Relaxed surfaces of PtSi (Pnma)

Miller indices refer to the conventional cell with roughly a = 5.6 Å, b = 3.6 Å, c = 5.9 Å. A slab's termination, or an adsorbate's site, needn't be the most stable one. Unless it was free, the lattice is the bulk crystal's, which may come from another functional.

A (011) slab (16 Pt and 16 Si atoms), relaxed in r2SCAN with the first 12 atoms held:
32
Lattice="5.6152 0 0 0 6.9601 0 0 0 25.5325" pbc="T T F"
Pt 5.576 0.517 11.049
Pt 2.847 3.998 11.049
Pt 2.769 1.09 11.396
Pt 0.039 4.57 11.396
Si 0.998 2.495 12.249
Si 1.81 5.975 12.249
Si 4.617 0.72 13.284
Si 3.805 4.2 13.284
Pt 2.847 2.125 14.136
Pt 5.576 5.605 14.136
Pt 0.039 2.697 14.483
Pt 2.769 6.177 14.483
Si 3.802 0.766 7.198
Si 4.621 4.246 7.198
Pt 5.597 2.183 8.147
Pt 2.826 5.663 8.147
Pt 2.848 2.812 8.312
Pt 5.575 6.292 8.312
Si 1.798 0.757 9.049
Si 1.01 4.237 9.049
Si 4.552 2.555 10.218
Si 3.871 6.035 10.218
Si 1.063 0.659 15.314
Si 1.744 4.139 15.314
Si 3.817 2.457 16.483
Si 4.605 5.937 16.483
Pt 2.767 0.402 17.221
Pt 0.04 3.882 17.221
Pt 0.018 1.031 17.385
Pt 2.79 4.511 17.385
Si 1.813 2.448 18.335
Si 0.994 5.928 18.335

A (210) slab (20 Pt and 20 Si atoms), relaxed in r2SCAN with the first 16 atoms held:
40
Lattice="5.9503 0 0 0 9.1475 0 0 0 24.8348" pbc="T T F"
Pt 1.822 2.46 10.724
Pt 1.153 7.034 10.724
Si 0.49 4.474 11.076
Si 2.485 9.047 11.076
Si 5.46 1.824 11.543
Si 3.466 6.397 11.543
Pt 4.128 3.837 11.894
Pt 4.797 8.411 11.894
Pt 1.153 0.737 12.941
Pt 1.822 5.31 12.941
Si 2.485 2.75 13.292
Si 0.49 7.324 13.292
Si 3.466 0.1 13.759
Si 5.46 4.674 13.759
Pt 4.797 2.114 14.111
Pt 4.128 6.687 14.111
Si 3.757 0.531 7.246
Si 5.169 5.104 7.246
Pt 4.787 2.718 7.632
Pt 4.138 7.292 7.632
Pt 1.022 4.195 8.592
Pt 1.954 8.769 8.592
Si 0.633 1.616 8.687
Si 2.342 6.189 8.687
Si 3.307 3.625 9.147
Si 5.619 8.199 9.147
Pt 4.213 0.951 9.773
Pt 4.712 5.525 9.773
Pt 1.238 3.623 15.062
Pt 1.737 8.196 15.062
Si 0.332 0.948 15.688
Si 2.643 5.522 15.688
Si 3.608 2.958 16.148
Si 5.317 7.532 16.148
Pt 3.997 0.379 16.242
Pt 4.929 4.952 16.242
Pt 1.812 1.856 17.203
Pt 1.163 6.43 17.203
Si 0.781 4.043 17.589
Si 2.194 8.617 17.589

A (101) slab (12 Pt and 12 Si atoms), relaxed in r2SCAN with the first 8 atoms held:
24
Lattice="3.6106 0 0 0 8.1815 0 0 0 24.9459" pbc="T T F"
Pt 0.903 7.316 11.194
Pt 2.708 3.279 11.251
Si 2.708 5.69 11.411
Si 2.708 0.885 12.084
Si 0.903 2.968 12.862
Si 0.903 6.346 13.535
Pt 0.903 0.575 13.695
Pt 2.708 4.719 13.752
Si 2.708 1.801 7.143
Pt 0.903 3.346 7.244
Pt 2.708 7.567 7.344
Si 2.708 5.182 7.841
Si 0.903 7.216 8.745
Si 0.903 2.497 9.409
Pt 2.708 0.934 9.714
Pt 0.903 4.912 9.657
Pt 0.903 2.92 15.232
Pt 2.708 7.124 15.289
Si 2.708 1.357 15.537
Si 2.708 4.82 16.201
Si 0.903 6.854 17.105
Pt 0.903 4.468 17.601
Pt 2.708 0.508 17.702
Si 0.903 2.053 17.803

A (111) slab (16 Pt and 16 Si atoms), relaxed in r2SCAN with the first 14 atoms held:
32
Lattice="6.6759 0 0 1.9528 6.6805 0 0 0 24.6982" pbc="T T F"
Si 6.618 6.344 10.578
Pt 4.835 4.703 10.863
Si 6.325 2.804 10.969
Si 2.304 3.877 11.024
Pt 3.793 1.978 11.13
Si 2.01 0.337 11.415
Pt 6.155 0.691 12.178
Pt 7.197 4.608 12.52
Si 4.665 4.963 13.283
Pt 2.883 3.322 13.568
Si 4.372 1.423 13.674
Si 7.027 2.496 13.729
Pt 1.84 0.597 13.835
Si 2.01 5.637 14.12
Pt 2.212 0.307 7.616
Si 6.576 0.864 7.858
Si 4.108 4.726 7.973
Si 1.704 4.133 8.237
Pt 6.732 5.887 8.296
Pt 5.741 3.095 8.472
Si 3.96 1.526 8.645
Pt 1.454 2.112 9.564
Pt 2.459 5.975 9.883
Pt 6.17 6.005 14.815
Pt 5.222 3.188 15.134
Si 2.716 3.774 16.053
Pt 0.935 2.205 16.226
Pt 1.896 6.093 16.402
Si 4.972 1.167 16.461
Si 2.568 0.574 16.725
Si 6.775 4.436 16.84
Pt 4.464 4.993 17.082

A (110) slab (16 Pt and 16 Si atoms), relaxed in r2SCAN:
32
Lattice="5.9503 0 0 0 6.6759 0 0 0 26.807" pbc="T T F"
Si 3.117 2.757 7.523
Pt 4.707 4.319 8.338
Pt 1.692 1.051 8.362
Si 5.47 6.62 8.415
Si 0.423 2.824 9.089
Pt 4.178 1.718 9.539
Pt 1.08 5.174 9.657
Si 3.344 4.481 10.194
Si 2.445 0.309 10.537
Pt 1.815 2.887 11.18
Pt 4.725 6.201 11.252
Si 5.453 1.981 11.599
Si 0.485 4.714 12.111
Pt 1.144 0.498 12.606
Pt 4.148 3.777 12.618
Si 3.433 6.352 13.246
Si 2.518 2.277 13.561
Pt 4.806 1.455 14.201
Pt 1.802 4.851 14.189
Si 5.465 3.914 14.696
Si 0.497 6.647 15.208
Pt 1.226 2.427 15.555
Pt 4.136 5.741 15.627
Si 3.506 1.644 16.27
Si 2.606 4.147 16.613
Pt 4.87 3.455 17.15
Pt 1.772 0.235 17.268
Si 5.528 5.805 17.718
Pt 4.258 0.902 18.445
Si 0.481 2.008 18.392
Pt 1.243 4.309 18.469
Si 2.833 5.871 19.284
